Relaxed point defects in BeCuP (P4/nmm)

Each is one defect in a periodic cell, named by the atoms that it adds and removes. Nearby atoms may have rearranged, and its site needn't be the most stable one. Unless it was free, the lattice is the bulk crystal's, which may come from another functional.

One P vacancy (Be20Cu20P19, charge -3), loosely relaxed in r2SCAN:
59
Lattice="3.7276 7.4552 -5.3842 3.7276 7.4552 5.3842 7.4552 -3.7276 -5.3842" pbc="T T T"
Cu 10.554 4.708 -8.464
Cu 12.17 6.57 -7.921
P 10.181 2.807 -6.558
P 6.545 6.508 -6.639
P 10.277 6.469 -6.607
Be 8.373 6.516 -5.475
Be 6.555 0.868 -5.425
Be 6.497 4.717 -5.425
Be 10.232 4.661 -5.363
Be 12.14 6.534 -5.399
Be 10.252 8.365 -5.415
Be 8.352 2.751 -5.313
Be 4.639 7.376 -4.587
P 8.394 8.373 -4.265
P 8.379 0.777 -4.187
P 4.688 0.945 -4.203
P 8.358 4.663 -4.199
P 4.665 4.839 -4.193
P 12.134 8.415 -4.236
Cu 6.222 8.328 -3.083
Cu 10.282 12.073 -2.755
Cu 4.681 -0.964 -2.685
Cu 6.495 0.939 -2.688
Cu 8.42 2.717 -2.72
Cu 4.61 2.881 -2.717
Cu 6.544 4.647 -2.691
Cu 10.239 4.65 -2.703
Cu 2.756 4.652 -2.684
Cu 8.361 6.567 -2.677
Cu 12.088 6.559 -2.715
Cu 10.229 8.429 -2.746
Cu 8.357 10.203 -2.745
Cu 12.145 10.306 -2.744
Cu 4.605 6.485 -2.528
P 10.228 6.533 -1.251
P 2.764 2.776 -1.21
P 6.518 2.794 -1.23
P 10.268 2.806 -1.219
P 6.495 6.572 -1.22
P 6.589 10.235 -1.175
P 10.251 10.251 -1.176
Be 2.673 0.9 -0.059
Be 4.621 2.767 -0.101
Be 8.417 2.834 -0.104
Be 10.386 4.675 -0.065
Be 8.402 6.543 -0.09
Be 2.727 4.615 -0.028
Be 6.528 4.673 -0.032
Be 4.631 6.523 -0.014
Be 6.541 8.38 0.021
Be 6.588 12.15 -0.03
Be 8.419 10.314 0.063
Be 0.964 1.893 0.816
P 4.644 4.639 1.147
P 8.393 4.681 1.116
P 4.66 8.39 1.194
Cu 2.838 4.666 2.699
Cu 4.681 6.491 2.671
Cu 6.532 8.393 2.681

One P vacancy (Be20Cu20P19, charge +1), relaxed in r2SCAN:
59
Lattice="3.7276 7.4552 -5.3842 3.7276 7.4552 5.3842 7.4552 -3.7276 -5.3842" pbc="T T T"
Cu 10.334 4.672 -8.199
Cu 12.109 6.443 -8.195
P 10.284 2.809 -6.638
P 10.259 6.491 -6.627
P 6.455 6.542 -6.51
Be 6.549 0.95 -5.361
Be 8.406 2.807 -5.426
Be 6.503 4.636 -5.353
Be 10.262 4.644 -5.391
Be 8.38 6.495 -5.399
Be 12.101 6.517 -5.393
Be 10.255 8.369 -5.42
Be 8.414 -0.923 -5.302
Be 4.63 6.51 -5.305
Be 6.535 8.354 -5.308
P 8.436 0.925 -4.165
P 4.648 0.953 -4.198
P 8.403 4.638 -4.188
P 4.611 4.67 -4.161
P 8.374 8.341 -4.156
P 12.095 8.377 -4.193
Cu 4.65 6.632 -2.829
Cu 6.41 8.39 -2.83
Cu 4.641 -0.889 -2.668
Cu 6.525 0.937 -2.693
Cu 4.651 2.809 -2.691
Cu 8.396 2.782 -2.688
Cu 2.756 4.636 -2.661
Cu 6.52 4.655 -2.692
Cu 10.259 4.657 -2.697
Cu 8.413 6.481 -2.657
Cu 12.126 6.522 -2.698
Cu 10.241 8.374 -2.691
Cu 8.388 10.248 -2.694
Cu 12.108 10.254 -2.694
Cu 10.268 12.12 -2.691
P 6.505 6.56 -1.263
P 6.486 10.236 -1.255
P 6.521 2.794 -1.194
P 10.248 10.25 -1.196
P 2.77 2.723 -1.127
P 10.276 2.861 -1.13
P 10.323 6.493 -1.131
Be 4.68 2.775 0.03
Be 8.368 2.82 0.024
Be 2.822 4.651 -0.02
Be 6.508 4.683 -0.048
Be 4.674 6.534 -0.012
Be 8.394 6.551 -0.028
Be 6.517 8.399 -0.016
Be 8.364 10.243 -0.044
Be 6.496 12.118 -0.024
Be 10.241 4.683 0.083
P 4.681 4.676 1.19
P 8.394 4.711 1.212
P 4.666 8.387 1.195
Cu 2.841 4.683 2.722
Cu 4.662 6.525 2.689
Cu 6.529 8.376 2.689

One P vacancy (Be20Cu20P19, charge -1), loosely relaxed in r2SCAN:
59
Lattice="3.7276 7.4552 -5.3842 3.7276 7.4552 5.3842 7.4552 -3.7276 -5.3842" pbc="T T T"
Cu 10.312 4.651 -8.251
Cu 12.149 6.43 -8.288
P 10.272 6.477 -6.653
P 10.261 2.806 -6.633
P 6.436 6.608 -6.451
Be 6.559 0.901 -5.358
Be 8.409 2.841 -5.393
Be 6.502 4.682 -5.356
Be 10.259 4.656 -5.414
Be 8.399 6.55 -5.407
Be 12.118 6.515 -5.42
Be 10.301 8.356 -5.431
Be 8.554 -0.972 -5.185
Be 4.55 6.519 -5.23
Be 6.536 8.517 -5.208
P 4.64 0.888 -4.197
P 8.411 0.972 -4.179
P 4.643 4.609 -4.187
P 8.415 4.695 -4.191
P 8.466 8.367 -4.165
P 12.127 8.359 -4.2
Cu 4.54 6.657 -2.971
Cu 6.373 8.424 -2.958
Cu 2.795 0.928 -2.689
Cu 6.528 0.904 -2.703
Cu 4.649 2.784 -2.7
Cu 8.408 2.814 -2.701
Cu 2.786 4.627 -2.662
Cu 6.514 4.694 -2.709
Cu 10.266 4.663 -2.697
Cu 12.105 6.508 -2.685
Cu 12.081 10.232 -2.701
Cu 8.407 10.267 -2.695
Cu 4.608 -0.944 -2.615
Cu 8.436 6.532 -2.607
Cu 10.276 8.339 -2.613
Cu 10.233 12.153 -2.627
P 6.476 6.591 -1.313
P 6.501 10.232 -1.258
P 2.818 2.779 -1.165
P 6.528 2.798 -1.22
P 10.252 2.821 -1.155
P 10.246 10.249 -1.174
P 10.363 6.416 -1.047
Be 6.457 4.713 -0.075
Be 8.374 6.5 -0.053
Be 4.7 2.781 0.016
Be 8.361 2.813 0.009
Be 2.787 4.692 -0.031
Be 4.655 6.535 -0.044
Be 6.527 8.385 -0.035
Be 8.352 10.197 -0.013
Be 6.528 12.075 -0.042
Be 10.276 4.508 0.255
P 4.65 4.692 1.18
P 8.297 4.687 1.192
P 4.668 8.387 1.178
Cu 2.817 4.699 2.731
Cu 4.675 6.54 2.693

One P vacancy (Be20Cu20P19, charge -2, atomic moments summing to 0.7 μB), relaxed in r2SCAN:
59
Lattice="3.7276 7.4552 -5.3842 3.7276 7.4552 5.3842 7.4552 -3.7276 -5.3842" pbc="T T T"
Cu 12.056 6.435 -8.245
Cu 10.296 4.657 -8.065
P 10.216 2.78 -6.581
P 6.514 6.515 -6.627
P 10.229 6.532 -6.567
Be 6.523 0.939 -5.465
Be 8.424 -1.012 -5.396
Be 8.357 2.783 -5.388
Be 6.48 4.693 -5.412
Be 10.229 4.651 -5.406
Be 8.361 6.534 -5.409
Be 12.084 6.533 -5.375
Be 4.714 6.585 -5.392
Be 10.152 8.396 -5.367
P 4.647 0.913 -4.237
P 8.359 0.92 -4.204
P 4.602 4.654 -4.24
P 8.361 4.66 -4.203
Be 4.467 8.378 -4.216
P 8.235 8.383 -4.21
P 12.058 8.418 -4.223
Cu 4.589 6.612 -2.846
Cu 12.088 6.551 -2.753
Cu 10.277 12.102 -2.814
Cu 4.669 -0.924 -2.696
Cu 6.512 0.924 -2.688
Cu 4.679 2.823 -2.734
Cu 8.37 2.789 -2.695
Cu 2.757 4.69 -2.728
Cu 6.472 4.662 -2.742
Cu 10.222 4.661 -2.669
Cu 8.358 6.51 -2.681
Cu 6.38 8.372 -2.725
Cu 10.188 8.365 -2.67
Cu 8.347 10.238 -2.703
Cu 12.081 10.243 -2.7
P 2.802 2.805 -1.26
P 6.528 2.803 -1.181
P 10.288 2.842 -1.164
P 6.475 6.495 -1.219
P 10.287 6.521 -1.193
P 6.447 10.219 -1.236
P 10.213 10.294 -1.215
Be 2.474 0.948 -0.054
Be 6.472 12.141 -0.088
Be 4.631 2.792 -0.036
Be 8.458 2.876 -0.021
Be 2.738 4.642 -0.012
Be 8.444 6.444 -0.035
Be 4.627 6.503 -0.008
Be 6.495 8.363 -0.028
Be 8.344 10.227 -0.037
Be 6.517 4.66 0.068
P 4.595 4.644 1.183
P 8.428 4.676 1.199
P 4.636 8.378 1.187
Cu 4.629 6.504 2.669
Cu 6.525 8.388 2.666
Cu 2.771 4.697 2.77

One P vacancy (Be20Cu20P19, charge -4, atomic moments summing to 0.6 μB), relaxed in r2SCAN:
59
Lattice="3.7276 7.4552 -5.3842 3.7276 7.4552 5.3842 7.4552 -3.7276 -5.3842" pbc="T T T"
Cu 10.595 4.691 -8.542
Cu 8.425 2.841 -8.122
Cu 12.168 6.565 -7.992
P 10.191 2.802 -6.557
P 6.553 6.498 -6.629
P 10.294 6.489 -6.603
Be 8.399 6.546 -5.474
Be 6.573 0.874 -5.404
Be 6.482 4.713 -5.407
Be 10.231 4.666 -5.379
Be 12.148 6.542 -5.414
Be 10.243 8.357 -5.395
Be 8.368 2.8 -5.294
Be 4.63 7.366 -4.618
P 4.679 0.9 -4.201
P 8.376 0.894 -4.172
P 4.668 4.731 -4.182
P 8.37 4.715 -4.199
P 8.38 8.392 -4.247
P 12.135 8.408 -4.227
Cu 6.175 8.324 -3.155
Cu 4.691 -0.991 -2.665
Cu 6.497 0.935 -2.688
Cu 4.624 2.847 -2.717
Cu 8.413 2.765 -2.716
Cu 2.753 4.643 -2.674
Cu 6.545 4.656 -2.69
Cu 10.251 4.668 -2.699
Cu 8.356 6.587 -2.658
Cu 12.086 6.553 -2.701
Cu 10.234 8.44 -2.734
Cu 8.348 10.212 -2.738
Cu 10.275 12.062 -2.743
Cu 4.599 6.476 -2.585
P 2.769 2.78 -1.203
P 6.519 2.796 -1.213
P 10.27 2.804 -1.213
P 10.223 6.542 -1.238
P 6.479 6.556 -1.217
P 6.575 10.239 -1.181
P 10.25 10.252 -1.169
Be 2.662 0.893 -0.071
Be 4.622 2.78 -0.087
Be 8.42 2.824 -0.091
Be 10.394 4.677 -0.077
Be 8.376 6.518 -0.089
Be 2.709 4.63 -0.015
Be 6.536 4.685 -0.013
Be 4.622 6.519 -0.026
Be 6.543 8.377 0.005
Be 6.603 12.135 -0.023
Be 8.399 10.271 0.074
Be 0.965 1.87 0.79
P 8.405 4.665 1.13
P 4.644 4.648 1.158
P 4.661 8.393 1.188
Cu 2.835 4.674 2.705
Cu 4.686 6.5 2.68
Cu 6.526 8.381 2.686

One Cu vacancy (Be20Cu19P20, charge -1), relaxed in r2SCAN:
59
Lattice="3.7276 7.4552 -5.3842 3.7276 7.4552 5.3842 7.4552 -3.7276 -5.3842" pbc="T T T"
Cu 8.392 2.796 -8.077
Cu 10.281 4.662 -8.065
Cu 12.14 6.507 -8.079
P 10.256 2.787 -6.579
P 6.528 6.523 -6.57
P 10.257 6.529 -6.586
Be 8.38 -0.955 -5.367
Be 6.526 0.925 -5.395
Be 8.391 2.797 -5.385
Be 6.524 4.657 -5.374
Be 10.256 4.659 -5.394
Be 4.655 6.543 -5.367
Be 8.399 6.549 -5.368
Be 12.137 6.532 -5.404
Be 10.19 8.396 -5.373
Be 6.527 8.382 -5.329
P 4.661 0.936 -4.199
P 8.387 0.931 -4.19
P 4.656 4.665 -4.181
P 8.397 4.662 -4.191
P 4.679 8.385 -4.168
P 8.375 8.389 -4.167
P 12.099 8.388 -4.188
Cu 4.668 -0.93 -2.695
Cu 2.801 0.928 -2.692
Cu 6.528 0.94 -2.694
Cu 4.661 2.801 -2.689
Cu 8.39 2.796 -2.693
Cu 10.259 4.647 -2.694
Cu 2.792 4.653 -2.691
Cu 6.523 4.685 -2.705
Cu 4.679 6.548 -2.69
Cu 8.369 6.539 -2.695
Cu 12.114 6.521 -2.694
Cu 10.231 8.379 -2.681
Cu 8.375 10.229 -2.69
Cu 10.267 12.113 -2.691
P 2.795 2.788 -1.185
P 6.525 2.814 -1.196
P 10.252 2.77 -1.198
P 6.527 6.538 -1.219
P 10.249 6.51 -1.203
P 6.524 10.233 -1.217
P 10.252 10.252 -1.195
Be 6.527 8.385 -0.054
Be 4.669 2.778 0.02
Be 8.389 2.797 -0.001
Be 10.32 4.644 0.011
Be 2.803 4.654 0.01
Be 6.539 4.722 -0.013
Be 4.687 6.516 -0.018
Be 8.371 6.519 -0.021
Be 8.366 10.262 -0.018
Be 6.515 12.047 -0.01
P 4.674 4.657 1.202
P 8.413 4.66 1.196
P 4.669 8.385 1.186
Cu 2.805 4.63 2.679
Cu 4.664 6.517 2.694

One Be vacancy (Be19Cu20P20, charge -2), relaxed in r2SCAN:
59
Lattice="3.7276 7.4552 -5.3842 3.7276 7.4552 5.3842 7.4552 -3.7276 -5.3842" pbc="T T T"
Cu 8.388 2.797 -8.077
Cu 10.274 4.689 -8.145
Cu 12.119 6.546 -8.07
P 10.247 2.843 -6.589
P 6.511 6.513 -6.602
P 10.237 6.548 -6.564
Be 6.526 4.659 -5.468
Be 8.459 -1.001 -5.39
Be 6.53 0.896 -5.394
Be 8.386 2.799 -5.383
Be 10.25 4.688 -5.391
Be 12.108 6.541 -5.387
Be 4.73 6.599 -5.379
Be 8.311 6.6 -5.394
Be 10.249 8.385 -5.299
P 4.664 0.93 -4.195
P 8.398 0.929 -4.208
P 4.689 4.674 -4.203
P 8.379 4.667 -4.209
P 4.657 8.398 -4.171
P 8.396 8.378 -4.168
P 12.167 8.392 -4.178
Cu 10.232 8.352 -2.757
Cu 4.657 -0.911 -2.685
Cu 2.8 0.932 -2.675
Cu 6.537 0.938 -2.698
Cu 4.682 2.791 -2.698
Cu 8.385 2.797 -2.692
Cu 6.533 4.646 -2.686
Cu 10.241 4.648 -2.701
Cu 4.677 6.525 -2.699
Cu 8.379 6.502 -2.686
Cu 12.116 6.508 -2.684
Cu 6.524 8.384 -2.708
Cu 8.367 10.25 -2.699
Cu 2.829 4.635 -2.622
Cu 10.221 12.132 -2.627
P 2.804 2.798 -1.213
P 6.515 2.784 -1.174
P 10.254 2.801 -1.177
P 6.517 6.519 -1.191
P 10.261 6.491 -1.183
P 6.526 10.248 -1.19
P 10.253 10.198 -1.206
Be 2.796 4.652 -0.084
Be 4.584 2.724 0.01
Be 8.384 2.799 -0.001
Be 6.492 4.652 0.01
Be 4.644 6.521 0.004
Be 8.392 6.512 -0.007
Be 6.526 8.383 0
Be 8.401 10.26 0.005
Be 6.556 12.115 0.007
Be 10.257 4.654 0.083
P 4.632 4.65 1.182
P 8.339 4.659 1.204
P 4.661 8.394 1.192
Cu 2.788 4.669 2.7
Cu 4.638 6.531 2.686

One interstitial P atom (Be20Cu20P21, charge +1), loosely relaxed in r2SCAN:
61
Lattice="3.7276 7.4552 -5.3842 3.7276 7.4552 5.3842 7.4552 -3.7276 -5.3842" pbc="T T T"
Cu 8.426 2.77 -8.077
Cu 10.214 4.63 -7.93
Cu 12.109 6.578 -7.942
P 10.289 2.773 -6.594
P 6.607 6.436 -6.647
P 10.249 6.533 -6.559
Be 8.374 -0.547 -5.521
Be 4.717 6.096 -5.524
Be 6.484 0.937 -5.381
Be 8.401 2.898 -5.407
Be 6.616 4.607 -5.38
Be 10.302 4.649 -5.369
Be 12.128 6.488 -5.365
Be 10.412 8.402 -5.362
Be 12.13 10.176 -5.375
Be 8.425 6.521 -5.342
P 5.416 7.66 -4.36
P 7.676 -2.109 -4.342
P 4.649 0.858 -4.172
P 8.357 1.125 -4.207
P 4.744 4.422 -4.207
P 8.449 4.693 -4.167
P 12.233 8.341 -4.162
P 8.601 8.421 -4.205
Cu 8.402 6.576 -2.751
Cu 4.673 -1.013 -2.748
Cu 2.791 0.884 -2.65
Cu 6.527 0.916 -2.694
Cu 2.917 4.62 -2.71
Cu 6.559 4.625 -2.685
Cu 10.303 4.66 -2.654
Cu 12.144 6.476 -2.66
Cu 10.361 8.392 -2.701
Cu 8.37 10.236 -2.701
Cu 10.183 12.067 -2.705
Cu 4.662 2.693 -2.617
Cu 8.42 2.841 -2.626
Cu 4.705 6.432 -2.581
Cu 6.588 8.378 -2.547
P 10.21 6.563 -1.263
P 2.801 2.789 -1.174
P 6.547 2.768 -1.205
P 10.289 2.756 -1.176
P 6.567 6.466 -1.18
P 6.528 10.228 -1.203
P 10.269 10.23 -1.241
Be 3.229 0.914 -0.181
Be 9.871 4.63 -0.177
Be 4.69 2.832 0.008
Be 6.418 4.593 0.015
Be 2.776 4.662 0.043
Be 4.691 6.525 0.007
Be 8.393 6.485 0.039
Be 6.524 8.347 0.011
Be 8.418 10.108 -0.019
Be 6.595 12.064 0.045
P 8.223 4.591 1.179
P 4.597 4.666 1.209
P 4.687 8.366 1.211
Cu 2.739 4.649 2.679
Cu 4.674 6.511 2.707

One interstitial P atom (Be20Cu20P21, charge +3), loosely relaxed in r2SCAN:
61
Lattice="3.7276 7.4552 -5.3842 3.7276 7.4552 5.3842 7.4552 -3.7276 -5.3842" pbc="T T T"
Cu 8.408 2.747 -8.016
Cu 10.027 4.634 -7.786
Cu 12.09 6.746 -7.791
P 6.571 6.448 -6.732
P 10.217 2.712 -6.459
P 10.17 6.557 -6.461
Be 8.385 -0.693 -5.701
Be 4.659 6.293 -5.706
Be 6.492 0.918 -5.425
Be 6.558 4.665 -5.428
Be 8.313 2.773 -5.322
Be 10.249 4.633 -5.318
Be 8.275 6.516 -5.323
Be 12.089 6.536 -5.317
Be 10.231 8.455 -5.32
P 8.346 0.862 -4.196
P 4.7 0.95 -4.177
P 8.349 4.647 -4.175
P 4.707 4.737 -4.198
P 8.32 8.434 -4.198
P 12.107 8.432 -4.172
P 4.656 8.39 -3.096
Cu 4.696 -0.93 -2.777
Cu 8.319 2.737 -2.758
Cu 4.73 2.861 -2.761
Cu 2.804 4.696 -2.772
Cu 10.21 4.656 -2.755
Cu 8.351 6.529 -2.78
Cu 12.112 6.568 -2.753
Cu 10.194 8.453 -2.757
Cu 10.319 12.04 -2.763
Cu 6.475 0.909 -2.644
Cu 6.575 4.679 -2.637
Cu 8.365 10.303 -2.647
Cu 4.687 6.302 -2.405
Cu 6.744 8.415 -2.409
P 10.179 2.744 -1.347
P 2.868 2.839 -1.344
P 10.202 6.591 -1.343
P 6.524 2.793 -1.219
P 10.247 10.248 -1.219
P 6.605 6.489 -1.08
P 6.555 10.331 -1.081
Be 3.037 0.925 -0.319
Be 10.023 4.652 -0.319
Be 4.651 2.834 -0.042
Be 8.398 2.768 -0.043
Be 2.81 4.543 0.064
Be 6.557 4.585 0.059
Be 4.686 6.529 0.064
Be 8.498 6.536 0.064
Be 6.529 8.411 0.064
Be 8.455 10.283 0.06
Be 6.517 12.222 0.062
P 0.938 0.933 0.282
P 4.682 4.626 1.206
P 8.468 4.617 1.189
P 4.662 8.393 1.229
Cu 2.799 4.622 2.601
Cu 4.664 6.482 2.627
Cu 6.568 8.391 2.63

One interstitial P atom (Be20Cu20P21, charge -1), loosely relaxed in r2SCAN:
61
Lattice="3.7276 7.4552 -5.3842 3.7276 7.4552 5.3842 7.4552 -3.7276 -5.3842" pbc="T T T"
Cu 11.829 6.461 -8.471
Cu 10.263 4.573 -8.192
Cu 8.289 2.888 -7.997
P 10.209 2.834 -6.604
P 10.457 6.435 -6.622
P 6.563 6.483 -6.601
Be 6.411 0.998 -5.504
Be 8.224 2.835 -5.521
Be 4.588 6.411 -5.506
Be 8.554 6.494 -5.519
Be 10.375 8.312 -5.51
Be 8.356 -0.969 -5.445
Be 10.293 4.629 -5.356
Be 6.489 4.685 -5.355
Be 12.087 10.22 -5.355
Be 12.036 6.522 -5.073
P 8.255 0.987 -4.367
P 4.613 8.252 -4.368
P 8.533 8.338 -4.368
P 8.392 4.663 -4.253
P 4.742 0.857 -4.026
P 4.744 4.743 -4.024
P 12.042 8.472 -4.025
Cu 6.589 8.081 -3.094
Cu 8.702 10.314 -3.095
Cu 8.3 2.789 -2.809
Cu 8.479 6.532 -2.804
Cu 10.247 12.21 -2.804
Cu 2.794 0.898 -2.651
Cu 4.695 2.789 -2.65
Cu 12.082 6.539 -2.65
Cu 4.759 -1.018 -2.609
Cu 6.58 0.932 -2.591
Cu 10.165 4.561 -2.612
Cu 2.812 4.694 -2.649
Cu 6.616 4.756 -2.612
Cu 4.658 6.575 -2.586
Cu 10.208 8.386 -2.582
P 6.537 10.245 -2.512
P 10.163 2.591 -1.236
P 2.796 2.793 -1.214
P 6.564 2.834 -1.219
P 10.213 6.48 -1.217
P 6.61 6.724 -1.236
P 10.05 10.339 -1.232
P 6.528 10.247 -0.451
Be 2.847 0.896 -0.061
Be 4.693 2.847 -0.061
Be 10.221 4.492 -0.135
Be 2.761 4.688 -0.06
Be 6.562 4.82 -0.137
Be 4.729 6.649 -0.122
Be 8.415 6.568 0.026
Be 6.538 8.3 0.313
Be 8.47 10.268 0.316
Be 6.519 12.191 0.314
P 4.717 4.805 1.017
P 8.391 4.666 1.131
P 4.586 8.316 1.359
Cu 2.738 4.954 2.298
Cu 4.661 6.478 2.8

One interstitial P atom (Be20Cu20P21, charge -3), loosely relaxed in r2SCAN:
61
Lattice="3.7276 7.4552 -5.3842 3.7276 7.4552 5.3842 7.4552 -3.7276 -5.3842" pbc="T T T"
Cu 10.341 4.653 -8.321
Cu 12.205 6.249 -7.554
P 10.219 2.84 -6.692
P 6.532 6.524 -6.651
P 10.25 6.374 -6.635
Be 6.468 0.955 -5.561
Be 8.275 2.961 -5.55
Be 4.587 6.336 -5.597
Be 10.372 8.279 -5.595
Be 8.388 6.548 -5.47
Be 10.253 4.568 -5.352
Be 6.553 4.735 -5.419
Be 11.967 6.545 -5.178
Be 8.639 -0.962 -5.105
P 8.283 1.176 -4.436
P 4.603 8.065 -4.44
P 8.654 8.324 -4.379
P 8.393 4.697 -4.223
P 4.793 0.826 -4.132
P 4.774 4.672 -4.128
P 12.036 8.473 -4.118
P 6.477 10.129 -3.471
Cu 6.637 7.949 -3.009
Cu 10.154 12.156 -2.855
Cu 4.69 2.74 -2.759
Cu 4.683 -1.038 -2.69
Cu 6.68 0.813 -2.701
Cu 8.273 2.793 -2.705
Cu 2.809 4.701 -2.749
Cu 8.569 6.553 -2.729
Cu 12.084 6.555 -2.746
Cu 12.034 10.36 -2.685
Cu 10.219 4.56 -2.646
Cu 6.583 4.694 -2.636
Cu 4.684 6.523 -2.64
Cu 10.216 8.45 -2.619
Cu 8.125 10.754 -2.085
P 10.139 2.594 -1.255
P 2.809 2.819 -1.348
P 10.14 10.34 -1.287
P 6.468 2.773 -1.229
P 10.341 6.461 -1.198
P 6.65 6.615 -1.249
P 6.461 10.216 -0.576
Be 4.733 6.717 -0.224
Be 10.228 4.489 -0.138
Be 2.763 4.693 -0.137
Be 6.554 4.695 -0.138
Be 8.299 2.775 -0.047
Be 8.494 6.52 -0.049
Be 2.891 1.254 0.208
Be 4.444 2.896 0.194
Be 6.589 8.313 0.239
Be 8.412 10.212 0.209
Be 6.523 12.098 0.275
P 4.709 4.964 0.935
P 8.377 4.647 1.093
P 4.604 8.348 1.271
Cu 2.729 4.991 2.281
Cu 6.547 8.358 2.635
Cu 4.625 6.489 2.771

One interstitial P atom (Be20Cu20P21, charge +2, atomic moments summing to 0.7 μB), loosely relaxed in r2SCAN:
61
Lattice="3.7276 7.4552 -5.3842 3.7276 7.4552 5.3842 7.4552 -3.7276 -5.3842" pbc="T T T"
Cu 8.405 2.739 -8.011
Cu 10.019 4.626 -7.768
Cu 12.082 6.757 -7.769
P 6.586 6.447 -6.749
P 10.163 6.558 -6.451
P 10.214 2.705 -6.448
Be 8.382 -0.729 -5.716
Be 4.66 6.332 -5.719
Be 6.491 0.907 -5.437
Be 6.559 4.677 -5.441
Be 8.316 2.744 -5.307
Be 10.243 4.631 -5.318
Be 8.279 6.532 -5.318
Be 12.088 6.54 -5.318
Be 10.202 8.452 -5.306
P 8.341 0.826 -4.196
P 4.702 0.962 -4.181
P 8.345 4.638 -4.18
P 4.714 4.774 -4.197
P 8.284 8.439 -4.197
P 12.097 8.434 -4.177
P 4.66 8.389 -3.078
Cu 4.704 -0.925 -2.789
Cu 8.305 2.719 -2.77
Cu 4.743 2.878 -2.77
Cu 2.799 4.701 -2.784
Cu 10.208 4.652 -2.758
Cu 8.343 6.523 -2.788
Cu 12.107 6.569 -2.756
Cu 10.177 8.467 -2.769
Cu 10.335 12.03 -2.771
Cu 6.468 0.913 -2.639
Cu 6.583 4.676 -2.631
Cu 8.37 10.309 -2.64
Cu 4.693 6.293 -2.383
Cu 6.756 8.421 -2.386
P 10.177 2.728 -1.363
P 2.868 2.856 -1.361
P 10.185 6.593 -1.36
P 6.524 2.792 -1.206
P 10.248 10.248 -1.206
P 6.611 6.486 -1.067
P 6.558 10.336 -1.069
Be 3.002 0.928 -0.333
Be 10.063 4.65 -0.333
Be 4.638 2.834 -0.054
Be 8.408 2.766 -0.055
Be 2.795 4.546 0.068
Be 6.587 4.587 0.075
Be 4.684 6.523 0.065
Be 8.495 6.522 0.068
Be 6.533 8.41 0.064
Be 8.454 10.314 0.075
Be 6.533 12.218 0.067
P 0.941 0.934 0.289
P 4.692 4.622 1.202
P 8.503 4.611 1.189
P 4.662 8.393 1.227
Cu 2.804 4.612 2.594
Cu 4.667 6.481 2.625
Cu 6.569 8.395 2.627

One interstitial Be atom (Be21Cu20P20, charge +2), relaxed in r2SCAN:
61
Lattice="3.7276 7.4552 -5.3842 3.7276 7.4552 5.3842 7.4552 -3.7276 -5.3842" pbc="T T T"
Cu 10.28 4.704 -8.13
Cu 12.163 6.537 -8.022
P 10.258 2.88 -6.621
P 6.518 6.435 -6.621
P 10.264 6.549 -6.572
Be 8.242 -0.919 -5.484
Be 6.521 8.238 -5.485
Be 6.484 0.902 -5.389
Be 8.41 2.836 -5.424
Be 6.513 4.61 -5.354
Be 10.269 4.706 -5.356
Be 4.689 6.485 -5.389
Be 8.367 6.491 -5.425
Be 10.298 8.413 -5.39
Be 12.166 10.241 -5.354
Be 12.093 6.528 -5.325
P 8.429 0.916 -4.22
P 8.392 4.663 -4.186
P 4.685 8.43 -4.22
P 8.353 8.411 -4.223
P 4.666 0.937 -4.136
P 4.664 4.666 -4.136
P 12.117 8.39 -4.135
Cu 4.682 -0.948 -2.69
Cu 6.572 0.92 -2.73
Cu 8.435 2.774 -2.744
Cu 10.236 4.638 -2.689
Cu 6.548 4.68 -2.687
Cu 4.676 6.572 -2.73
Cu 8.342 6.552 -2.747
Cu 10.205 8.402 -2.728
Cu 12.095 10.272 -2.687
Cu 10.23 12.066 -2.745
Cu 2.803 0.901 -2.625
Cu 4.693 2.803 -2.624
Cu 2.801 4.69 -2.626
Cu 12.086 6.527 -2.626
Cu 6.517 8.434 -2.636
Cu 8.341 10.243 -2.639
P 2.796 2.795 -1.186
P 6.612 2.788 -1.235
P 10.281 2.782 -1.187
P 6.498 6.534 -1.187
P 10.166 6.528 -1.237
P 10.24 10.222 -1.186
P 6.524 10.251 -1.095
Be 4.808 2.795 -0.1
Be 2.807 4.804 -0.099
Be 6.565 4.636 -0.039
Be 10.221 4.679 -0.041
Be 8.341 6.542 0.029
Be 4.634 6.571 -0.005
Be 6.528 8.363 0.059
Be 8.41 10.255 0.06
Be 6.529 12.135 0.06
Be 2.799 2.787 1.141
P 4.646 4.626 1.162
P 8.394 4.663 1.198
P 4.666 8.388 1.248
Cu 2.811 4.612 2.744
Cu 4.648 6.477 2.654

P in place of one Cu atom (Be20Cu19P21, charge +2), relaxed in r2SCAN:
60
Lattice="3.7276 7.4552 -5.3842 3.7276 7.4552 5.3842 7.4552 -3.7276 -5.3842" pbc="T T T"
Cu 8.389 2.797 -8.074
Cu 10.262 4.637 -8.095
Cu 12.097 6.521 -8.083
P 10.248 2.781 -6.598
P 6.522 6.512 -6.601
P 10.238 6.492 -6.585
Be 10.355 8.363 -5.462
Be 8.413 -0.895 -5.395
Be 6.526 0.948 -5.381
Be 8.391 2.797 -5.388
Be 10.26 4.637 -5.386
Be 6.546 4.658 -5.394
Be 4.674 6.479 -5.413
Be 8.365 6.493 -5.393
Be 12.072 6.514 -5.361
P 4.671 0.931 -4.174
P 8.384 0.94 -4.177
P 4.692 4.643 -4.193
P 8.403 4.655 -4.179
P 4.614 8.366 -4.221
P 8.446 8.405 -4.227
P 12.133 8.395 -4.184
Cu 4.668 -0.946 -2.693
Cu 2.801 0.928 -2.694
Cu 6.525 0.918 -2.69
Cu 4.678 2.802 -2.696
Cu 8.395 2.799 -2.7
Cu 2.814 4.649 -2.702
Cu 6.547 4.665 -2.682
Cu 10.262 4.673 -2.689
Cu 4.664 6.503 -2.689
Cu 8.411 6.526 -2.699
Cu 12.115 6.538 -2.694
P 6.52 8.389 -2.696
Cu 10.254 8.399 -2.709
Cu 8.389 10.265 -2.693
Cu 10.241 12.116 -2.7
P 2.802 2.797 -1.216
P 6.532 2.781 -1.209
P 10.251 2.808 -1.206
P 6.546 6.471 -1.167
P 10.273 6.549 -1.197
P 6.506 10.3 -1.171
P 10.26 10.256 -1.214
Be 2.801 0.927 -0.099
Be 10.153 4.678 -0.07
Be 4.652 2.84 -0.033
Be 8.39 2.798 -0.004
Be 2.781 4.652 -0.009
Be 4.629 6.548 0.005
Be 8.434 6.537 0.024
Be 8.424 10.228 -0.001
Be 6.503 4.556 0.066
Be 6.529 8.384 0.091
Be 6.546 12.212 0.065
P 4.636 4.676 1.192
P 8.376 4.659 1.2
P 4.659 8.392 1.209
Cu 2.787 4.654 2.702
Cu 4.647 6.52 2.689
